Relaxed crystal structures

CeIn3 (Pm-3m), relaxed in r2SCAN:
{"group": "Pm-3m", "cell": {"a": 4.697}, "sites": [["Ce", "1a", 0, 0, 0], ["In", "3c", 0, 0.5, 0.5]]}

Ho2In (P63/mmc), relaxed in r2SCAN:
{"group": "P6_3/mmc", "cell": {"a": 5.334, "c": 6.675}, "sites": [["Ho", "2a", 0, 0, 0], ["Ho", "2c", "1/3", "2/3", 0.25], ["In", "2d", "1/3", "2/3", 0.75]]}
